Relaxed structures from a DFT study of an Al dangling bond (backed by three N) near the interface of Si3N4 on the polar faces of Al0.25Ga0.75N

They can include metastable forms and reference structures, such as a clean host or a free molecule. Learned potentials proposed many of the starting structures, and made any amorphous part.

A reaction's end (Al20Ga55H22N146Si50, net moment 1 μB), relaxed in HSE06:
293
Lattice="11.4786 0 0 -0.4415 11.4701 0 -0.3003 -0.2072 23.7841" pbc="T T T"
H 7.292 10.318 0.021
N 10.198 1.2 0.476
N 0.039 6.63 0.533
N 9.173 4.407 0.678
N 6.992 1.979 0.8
N 3.832 2.714 0.832
N 0.75 3.522 0.836
N 6.089 5.025 0.762
N 2.124 8.9 0.844
N 10.563 9.681 0.827
N 4.305 11.075 0.771
N 8.305 7.372 0.919
N 5.244 8.041 0.913
N 1.637 0.416 0.958
N 3.1 5.806 0.961
N 7.47 10.42 1.007
Ga 8.743 2.497 1.244
Ga 10.14 7.857 1.333
Al 9.251 10.969 1.319
Ga 6.538 0.274 1.423
Ga 3.364 0.892 1.435
Al 0.406 1.678 1.357
Ga 5.688 3.19 1.396
Ga 10.951 4.872 1.393
Ga 7.833 5.573 1.44
Ga 1.788 7.05 1.371
Al 0.839 10.189 1.423
Ga 2.579 4.094 1.456
Al 4.764 6.268 1.453
Ga 6.987 8.63 1.544
Ga 3.901 9.328 1.495
N 9.229 10.938 3.236
N 0.359 1.757 3.272
N 8.793 2.515 3.252
N 10.965 4.846 3.306
N 10.103 7.841 3.292
N 0.863 10.076 3.33
N 6.529 0.205 3.371
N 3.496 0.955 3.382
N 5.664 3.321 3.355
N 2.577 4.055 3.404
N 7.826 5.546 3.364
N 4.828 6.329 3.373
N 1.734 7.113 3.368
N 3.899 9.321 3.42
N 6.949 8.613 3.451
Ga 1.689 0.447 3.915
Ga 10.1 1.242 3.941
Ga 6.999 2.013 3.928
Ga 9.203 4.287 3.949
Al 3.043 5.83 3.917
Ga 10.548 9.647 3.93
Ga 3.906 2.755 3.986
Ga 0.804 3.521 3.963
Al 6.09 5.056 3.974
Ga -0.031 6.608 3.989
Ga 8.331 7.341 3.975
Al 5.217 8.079 4.015
Al 2.141 8.853 3.996
Ga 7.455 10.434 3.969
Ga 4.347 11.142 4.035
N 3.002 5.845 5.846
N 1.698 0.462 5.889
N 10.101 1.228 5.893
N 6.992 1.957 5.901
N 3.899 2.751 5.928
N 0.778 3.545 5.919
N 9.254 4.299 5.899
N 6.109 5.043 5.859
N -0.027 6.558 5.937
N 8.335 7.359 5.91
N 5.195 8.13 5.894
N 2.168 8.852 5.896
N 10.538 9.65 5.88
N 7.426 10.455 5.92
N 4.373 11.129 5.986
Al 6.553 0.212 6.534
Ga 8.765 2.498 6.513
Ga 5.673 3.258 6.532
Ga 2.575 4.054 6.516
Al 10.984 4.803 6.518
Ga 7.875 5.557 6.497
Ga 4.777 6.321 6.515
Al 1.725 7.095 6.49
Ga 10.114 7.87 6.526
Ga 6.979 8.645 6.507
Al 3.897 9.364 6.525
Ga 0.836 10.145 6.542
Ga 9.213 10.916 6.54
Ga 3.458 0.964 6.56
Ga 0.389 1.738 6.554
N 6.546 0.214 8.439
N 10.992 4.792 8.413
N 7.83 5.551 8.432
N 1.73 7.099 8.381
N 3.924 9.33 8.416
N 3.433 1.002 8.521
N 0.423 1.704 8.53
N 8.763 2.5 8.456
N 5.637 3.284 8.49
N 2.62 4.013 8.476
N 4.832 6.318 8.475
N 10.105 7.902 8.462
N 6.95 8.629 8.451
N 0.851 10.192 8.51
N 9.217 10.915 8.49
Ga 9.201 4.309 9.029
Ga -0.036 6.604 9.021
Ga 8.315 7.357 9.015
Al 5.226 8.093 9.032
Ga 10.091 1.232 9.106
Ga 6.985 1.998 9.094
Al 3.903 2.76 9.099
Ga 0.85 3.528 9.11
Al 6.109 5.034 9.051
Ga 3.026 5.821 9.09
Ga 2.154 8.863 9.119
Ga 7.438 10.409 9.096
Ga 4.319 11.133 9.065
Al 1.729 0.451 9.154
Ga 10.563 9.682 9.172
N 6.129 5.001 10.945
N -0.014 6.638 10.945
N 8.339 7.375 10.923
N 5.213 8.092 10.921
N 3.908 2.77 10.999
N 9.198 4.311 10.954
N 2.968 5.851 11.037
N 4.276 11.05 11.006
N 1.701 0.464 11.074
N 10.085 1.302 11.058
N 7.045 1.981 11.065
N 0.829 3.515 11.112
N 2.168 8.823 11.087
N 7.455 10.416 11.061
N 10.558 9.724 11.163
Ga 10.968 4.87 11.524
Ga 6.48 0.165 11.599
Al 0.378 1.728 11.562
Al 8.793 2.577 11.582
Ga 5.674 3.23 11.628
Ga 7.861 5.618 11.583
Ga 4.786 6.277 11.558
Ga 10.097 7.891 11.593
Ga 6.988 8.6 11.568
Al 3.921 9.269 11.607
Ga 3.487 0.97 11.696
Al 1.668 7.083 11.677
Ga 2.613 4.066 11.779
Ga 9.181 11.016 11.775
Ga 0.904 10.137 11.893
H 0.043 0.251 13.08
H 0.227 1.171 13.213
H 3.711 1.127 13.284
N 6.087 0.026 13.429
N 8.95 2.937 13.39
N 10.795 5.198 13.452
N 8.078 5.764 13.497
N 5.011 6.1 13.456
N 9.986 7.811 13.49
N 6.976 8.271 13.454
N 1.388 7.151 13.551
N 4.056 8.681 13.56
N 5.564 3.139 13.73
N 2.947 4.28 13.657
N 8.998 0.011 13.835
N 1.585 9.822 13.835
H -0.018 4.535 13.873
Si 9.154 4.562 13.929
H 6.533 3.389 13.952
Si 8.392 7.408 14.007
Si 5.486 7.61 14.044
H 4.258 9.613 13.953
Si -0.22 6.84 14.114
Si 4.547 4.651 14.214
H 0.456 2.653 14.306
Si 2.382 8.339 14.323
H 9.292 10.98 14.378
Si 5.59 1.353 14.455
Si 6.938 11.2 14.501
Si 8.822 1.726 14.583
N 0.551 3.393 15.004
Si 2.173 3.907 15.123
Si 0.878 10.596 15.11
N 7.24 1.398 15.162
N 1.502 0.806 15.372
N 9.202 4.313 15.596
N 10.659 10.639 15.558
N 3.358 2.737 15.704
N 8.459 7.857 15.715
N 4.644 0.469 15.772
N 10.098 1.835 15.769
N 5.683 7.651 15.757
N 6.572 10.179 15.793
N 4.69 4.83 15.947
N -0.394 6.788 15.867
Si 10.614 3.456 16.026
N 2.802 8.039 16.015
Si 3.006 1.176 16.14
Si -0.113 0.797 16.156
H 9.038 5.103 16.205
N 1.938 5.251 16.253
Si 7.027 8.59 16.291
Si 4.521 3.339 16.841
Si 9.8 7.582 16.751
Si 4.368 7.927 16.752
N 1.284 10.031 16.756
Si 5.256 10.866 16.781
H 6.4 2.053 16.926
Si 0.483 5.75 17.006
Si 3.431 5.394 17.057
Si -0.363 10.193 17.17
Si 2.504 9.16 17.448
N 4.235 9.573 17.383
N 11.064 4.211 17.468
N 5.675 2.357 17.581
H 6.806 6.05 17.697
N 2.575 1.358 17.785
N 10.299 8.908 17.801
N -0.149 0.311 17.877
N 9.397 6.429 17.944
N 6.834 0.121 18.035
N 4.049 6.699 17.955
N 7.075 8.769 18.008
N 3.484 4.004 18.059
H 2.027 0.619 18.196
N 0.599 6.743 18.441
H 8.726 2.144 18.56
Si 7.926 5.992 18.651
Si 7.359 10.361 18.733
Si 2.665 2.729 18.797
Si 10.057 3.889 18.907
Si 5.894 1.281 19.011
N 9.646 2.208 18.984
N 8.35 4.429 19.2
Si 10.563 6.513 19.229
N 2.102 8.843 19.186
Si 10.356 0.682 19.287
N 8.968 10.671 19.36
Si 10.1 9.295 19.497
Si 6.495 8.124 19.57
Si 4.267 6.278 19.674
N 4.973 -0.066 19.813
N 1.296 3.029 19.829
Si 1.598 7.263 19.788
N 10.927 4.977 19.933
N 3.811 2.292 19.976
N 5.417 4.905 20.029
N 2.558 5.859 20.128
N 7.492 6.859 20.102
N 4.889 7.925 20.122
N 6.392 2.484 20.225
N 9.891 7.771 20.175
N 6.633 9.752 20.172
Si 7.099 4.055 20.295
N 2.133 0.317 20.36
N -0.032 9.887 20.445
Si 1.713 10.06 20.426
Si 1.121 4.657 20.469
Si 4.889 3.366 20.611
Si 3.765 0.731 20.655
Si 4.778 9.739 20.653
Si 1.124 1.598 20.909
N 10.985 0.932 21.005
H -0.388 10.699 20.962
Si 8.685 7.369 21.322
N 0.691 7.359 21.4
H 0.146 8.219 21.35
N 3.136 9.887 21.52
Si 7.257 10.088 21.769
N 8.371 0.272 22.025
N 7.343 4.321 22.034
N 0.768 4.826 22.183
N 9.539 6.025 22.214
N 8.193 8.738 22.177
H 7.567 0.818 22.349
N 4.062 0.938 22.332
N 4.503 3.641 22.267
N 5.527 10.147 22.256
Si 9.808 1.251 22.382
N 1.663 2.295 22.396
N 10.104 3.031 22.384
H 5.458 6.136 22.392
Si -0.173 6.236 22.493
Si 8.953 4.401 22.689
Si 5.758 4.747 22.791
Si 4.048 10.826 22.805
Si 3.417 2.41 22.895
Si 0.364 3.346 22.897
H 1.893 8.682 23.608
H 10.216 9.457 23.589
H 7.951 7.33 23.694
H 4.974 7.886 23.679

A reaction's end (Al20Ga55H22N146Si50, net moment 1 μB), relaxed in HSE06:
293
Lattice="11.4786 0 0 -0.4415 11.4701 0 -0.3003 -0.2072 23.7841" pbc="T T T"
H 7.313 10.302 0.015
N 10.198 1.2 0.468
N 0.037 6.631 0.534
N 9.171 4.408 0.675
N 6.993 1.977 0.79
N 3.831 2.714 0.83
N 0.749 3.523 0.836
N 6.09 5.024 0.764
N 2.127 8.896 0.837
N 10.566 9.678 0.821
N 4.304 11.076 0.767
N 1.639 0.413 0.948
N 8.307 7.369 0.918
N 5.247 8.038 0.908
N 3.103 5.803 0.954
N 7.475 10.417 1.002
Ga 8.743 2.496 1.242
Al 0.409 1.676 1.35
Ga 10.141 7.856 1.333
Al 9.256 10.966 1.315
Ga 6.542 0.27 1.414
Ga 3.365 0.892 1.432
Ga 5.689 3.186 1.394
Ga 10.95 4.87 1.393
Ga 7.833 5.57 1.442
Ga 1.792 7.047 1.368
Al 0.844 10.186 1.416
Ga 2.58 4.093 1.457
Al 4.765 6.265 1.452
Ga 6.989 8.627 1.54
Ga 3.905 9.326 1.488
N 8.798 2.508 3.245
N 9.236 10.93 3.229
N 0.365 1.75 3.263
N 10.969 4.838 3.303
N 10.109 7.832 3.29
N 0.871 10.068 3.321
N 6.535 0.198 3.361
N 3.504 0.949 3.375
N 5.669 3.314 3.351
N 2.583 4.048 3.401
N 7.832 5.538 3.362
N 4.834 6.321 3.37
N 1.742 7.104 3.362
N 6.955 8.606 3.446
N 3.908 9.314 3.411
Ga 1.696 0.442 3.905
Ga 10.106 1.235 3.934
Ga 7.005 2.004 3.924
Ga 9.209 4.277 3.947
Al 3.05 5.821 3.917
Ga 10.556 9.639 3.923
Ga 3.912 2.747 3.985
Ga 0.81 3.512 3.959
Al 6.095 5.047 3.973
Ga -0.023 6.597 3.983
Ga 8.335 7.332 3.971
Al 5.224 8.071 4.01
Al 2.151 8.844 3.987
Ga 7.461 10.427 3.963
Ga 4.355 11.136 4.029
N 3.015 5.83 5.843
N 1.712 0.455 5.873
N 10.11 1.216 5.882
N 7 1.947 5.894
N 3.91 2.739 5.926
N 0.788 3.53 5.912
N 9.263 4.285 5.895
N 6.119 5.029 5.858
N -0.013 6.538 5.93
N 8.342 7.343 5.903
N 5.207 8.118 5.888
N 2.185 8.835 5.884
N 10.551 9.635 5.871
N 7.435 10.444 5.911
N 4.384 11.118 5.978
Al 6.563 0.202 6.529
Ga 0.398 1.722 6.548
Ga 8.774 2.482 6.511
Ga 5.683 3.244 6.533
Ga 2.583 4.038 6.515
Al 10.995 4.783 6.516
Ga 7.886 5.541 6.495
Ga 4.788 6.309 6.511
Al 1.738 7.08 6.48
Ga 10.125 7.848 6.506
Ga 6.991 8.635 6.499
Al 3.912 9.354 6.519
Ga 0.858 10.137 6.518
Ga 9.224 10.905 6.531
Ga 3.469 0.952 6.559
N 6.559 0.205 8.43
N 8.773 2.48 8.449
N 11.005 4.762 8.414
N 7.844 5.53 8.434
N 1.745 7.079 8.373
N 10.12 7.862 8.439
N 6.967 8.614 8.443
N 3.948 9.319 8.41
N 3.448 0.988 8.521
N 0.436 1.68 8.513
N 5.649 3.27 8.492
N 2.628 3.994 8.475
N 4.845 6.304 8.472
N 0.892 10.181 8.474
N 9.237 10.893 8.474
Ga 9.213 4.279 9.033
Al 6.12 5.018 9.047
Ga -0.016 6.571 9.003
Ga 8.326 7.341 8.994
Al 5.245 8.08 9.025
Al 1.739 0.438 9.149
Ga 10.105 1.211 9.116
Ga 7.001 1.982 9.101
Al 3.914 2.744 9.097
Ga 0.861 3.49 9.12
Ga 3.041 5.799 9.082
Ga 2.178 8.845 9.096
Ga 10.605 9.653 9.104
Ga 7.455 10.402 9.094
Ga 4.34 11.124 9.069
N 6.141 4.994 10.945
N 0.01 6.588 10.942
N 8.358 7.361 10.917
N 5.238 8.076 10.915
N 10.09 1.28 11.045
N 3.913 2.755 10.998
N 9.207 4.284 10.967
N 2.985 5.826 11.032
N 7.462 10.411 11.046
N 4.295 11.043 11.015
N 1.71 0.437 11.076
N 7.051 1.974 11.073
N 0.84 3.475 11.115
N 2.217 8.785 11.068
N 10.672 9.633 11.052
Ga 10.986 4.821 11.51
Ga 10.132 7.863 11.474
Ga 6.508 0.157 11.63
Al 0.363 1.683 11.645
Al 8.805 2.536 11.613
Ga 5.679 3.22 11.626
Ga 7.876 5.6 11.558
Ga 4.8 6.269 11.551
Ga 7.01 8.611 11.551
Al 3.953 9.26 11.587
Ga 3.495 0.956 11.694
Al 1.695 7.058 11.658
Ga 2.613 4.042 11.772
Ga 0.955 10.1 11.816
Ga 9.265 10.935 11.8
H 0.29 1.582 13.23
H 3.72 1.152 13.296
N 8.905 2.967 13.425
N 10.793 5.221 13.45
N 6.953 8.281 13.446
N 6.057 0.071 13.458
N 8.122 5.808 13.48
N 4.999 6.118 13.457
N 1.404 7.161 13.546
N 10.008 7.847 13.49
N 4.049 8.71 13.557
N 5.524 3.174 13.708
N 2.922 4.297 13.657
H 10.195 8.819 13.76
N 1.535 9.826 13.821
H -0.028 4.546 13.889
Si 9.15 4.577 13.941
H 4.266 9.647 13.934
N 8.902 0.143 14.017
H 6.494 3.396 13.952
Si 8.32 7.415 14.023
Si 5.461 7.63 14.043
Si -0.151 6.785 14.142
Si 4.524 4.668 14.207
H 0.419 2.671 14.3
Si 2.383 8.373 14.319
H 9.24 11.082 14.417
Si 5.502 1.393 14.457
Si 6.878 11.297 14.582
Si 8.747 1.791 14.67
N 0.526 3.416 15.003
Si 2.153 3.913 15.121
Si 0.876 10.625 15.112
N 7.123 1.501 15.225
N 1.475 0.826 15.394
N 10.651 10.643 15.545
N 9.205 4.359 15.609
N 3.343 2.745 15.705
N 8.459 7.911 15.699
N 4.584 0.465 15.791
N 10.058 1.881 15.838
N 5.676 7.669 15.757
N 6.513 10.206 15.812
N 4.671 4.841 15.944
N -0.399 6.808 15.87
Si 10.609 3.483 16.045
N 2.795 8.06 16.007
Si -0.152 0.814 16.146
Si 2.973 1.191 16.163
H 9.039 5.141 16.226
N 1.922 5.27 16.248
Si 7.004 8.631 16.293
Si 4.502 3.352 16.846
Si 9.787 7.606 16.76
Si 4.357 7.941 16.755
N 1.276 10.042 16.753
Si 5.208 10.883 16.802
H 6.354 2.055 16.913
Si 0.479 5.76 17.025
Si 3.417 5.407 17.052
Si -0.37 10.21 17.166
N 4.216 9.575 17.408
N 11.058 4.239 17.483
Si 2.489 9.169 17.456
N 5.645 2.363 17.59
H 6.794 6.062 17.695
N 2.535 1.385 17.801
N 10.29 8.925 17.799
N -0.168 0.318 17.871
N 9.381 6.447 17.938
N 6.815 0.134 18.043
N 4.032 6.712 17.952
N 7.072 8.781 18.007
N 3.462 4.023 18.059
H 1.957 0.661 18.199
N 0.586 6.762 18.445
H 8.746 2.157 18.51
Si 7.911 6.005 18.652
Si 7.344 10.378 18.734
Si 2.645 2.753 18.807
Si 10.049 3.903 18.921
Si 5.881 1.296 19.014
N 9.637 2.223 18.993
N 8.341 4.443 19.2
Si 10.549 6.528 19.23
N 2.083 8.856 19.191
Si 10.345 0.694 19.288
N 8.954 10.684 19.361
Si 10.087 9.312 19.499
Si 6.484 8.137 19.57
Si 4.255 6.29 19.673
N 4.956 -0.051 19.811
N 1.274 3.047 19.835
Si 1.584 7.278 19.798
N 10.914 4.998 19.941
N 3.79 2.313 19.986
N 5.406 4.918 20.026
N 2.544 5.874 20.131
N 7.48 6.872 20.101
N 4.876 7.936 20.118
N 6.378 2.498 20.226
N 9.876 7.785 20.172
N 6.618 9.764 20.169
Si 7.089 4.065 20.295
N 2.119 0.33 20.364
N -0.046 9.9 20.449
Si 1.699 10.075 20.43
Si 1.108 4.673 20.477
Si 4.877 3.381 20.614
Si 4.764 9.754 20.65
Si 3.751 0.747 20.655
Si 1.111 1.611 20.913
N 10.974 0.941 21.004
H -0.402 10.714 20.963
Si 8.673 7.382 21.323
N 0.677 7.372 21.404
H 0.131 8.232 21.356
N 3.123 9.896 21.52
Si 7.244 10.102 21.766
N 8.359 0.284 22.022
N 7.338 4.33 22.032
N 0.758 4.837 22.188
N 9.529 6.038 22.216
N 8.18 8.752 22.173
N 5.515 10.158 22.25
N 4.054 0.947 22.331
N 4.497 3.652 22.27
H 7.557 0.83 22.354
Si 9.799 1.259 22.382
N 1.657 2.306 22.397
N 10.1 3.039 22.382
H 5.46 6.143 22.396
Si -0.183 6.246 22.499
Si 8.948 4.409 22.688
Si 5.756 4.752 22.796
Si 4.039 10.835 22.803
Si 3.413 2.419 22.896
Si 0.358 3.355 22.899
H 1.897 8.677 23.601
H 10.219 9.453 23.583
H 7.954 7.32 23.693
H 4.976 7.879 23.673
